Computed properties of V2CTe (P63/mmc)

V2CTe was derived from V2CS (P63/mmc; itself a constructed crystal) by replacing S by Te.

Method
We optimised the atoms and lattice with plane-wave r2SCAN in our DFT code, keeping the symmetry. For comparison we relaxed it with the hybrid HSE06 (our DFT code) and PBEsol (our DFT code).

Computing times, on virtual CPUs of a shared AMD EPYC server
Method | k-points | One run
r2SCAN (our DFT code) | 13×13×3 | 26 s on 1 CPU
r2SCAN (VASP) | 13×13×3 | not given
PBEsol (our DFT code) | 13×13×3 | 16 s on 1 CPU
r2SCAN+SOC (VASP) | 13×13×3 | not given
MS-PBEl (VASP) | 13×13×3 | not given
HSE06 (our DFT code) | 11×11×3 | 31 s on 6 CPUs
HSE12s (our DFT code) | 11×11×3 | 34 s on 6 CPUs
RPA@r2SCAN (VASP) | n/a | not given
PBEsol+DMFT (w2dynamics) | 18×18×4 | not given
One run is the wall time to compute the 8-atom cell from scratch, at fixed geometry with those k-points, plus any analysis of its bands, orbitals and charges, which differs between methods. The RPA's time for a cell covers about twenty starts of its program, on the primitive cell and several k-meshes, which count as one run. DMFT's k-points and times are for primitive cells, which can have fewer atoms, and one run covers its bands and all the iterations of its loop.

The formation energy's elemental references include diamond-cubic C. HSE06 tends to make a metal's bands too wide and its moments too large, so a GGA is often nearer to measurement. The density of states is a broadened average over interpolated bands, and can be 20% or more from the value at the Fermi level itself.

Properties
Property | r2SCAN | HSE06 | PBEsol
Formation energy (eV/atom) | −0.338 | −0.355 | −0.349
Volume per atom (Å³) | 13.85 | 13.59 | 13.39
Bulk modulus (GPa) | 151 | 161 | 163
Density of states at E_F (states/eV per atom) | 0.88 | 0.46 | 0.93
Shear modulus (GPa) | 57 | 38 | 69

It has no band gap in r2SCAN, and the states at the Fermi level are mainly V d. It has none in HSE06 or HSE12s either. Dynamical mean-field theory (PBEsol+DMFT in w2dynamics; U = 5.8 eV and J = 0.64 eV on V d; a static U of 2 eV on Te p) describes the paramagnet at 600 K. Such results depend on U and J, and some true Mott insulators stay metals. The paramagnet is a Fermi liquid. It has a mass enhancement of 1.4 and no large unscreened d moment.

Stability
At 0 K, PBEsol finds no imaginary vibration at the zone centre. The RPA's numerical error is about 5 meV per atom in a crystal with a clear gap and 15 in one without, or at times three times that, so it doesn't resolve smaller differences. In RPA@r2SCAN (VASP), at the r2SCAN geometry, this crystal's formation energy from the elements is −0.326 eV/atom.

Structure
The crystal is hexagonal (P63/mmc). Its primitive cell in JSON:
{"lattice_angstrom": [[3.2666, 0.0, 0.0], [-1.6333, 2.829, 0.0], [0.0, 0.0, 11.9856]], "species": ["C", "C", "Te", "Te", "V", "V", "V", "V"], "fractional": [[0.0, 0.0, 0.0], [0.0, 0.0, 0.5], [0.3333, 0.6667, 0.25], [0.6667, 0.3333, 0.75], [0.3333, 0.6667, 0.5753], [0.6667, 0.3333, 0.4247], [0.6667, 0.3333, 0.0753], [0.3333, 0.6667, 0.9247]]}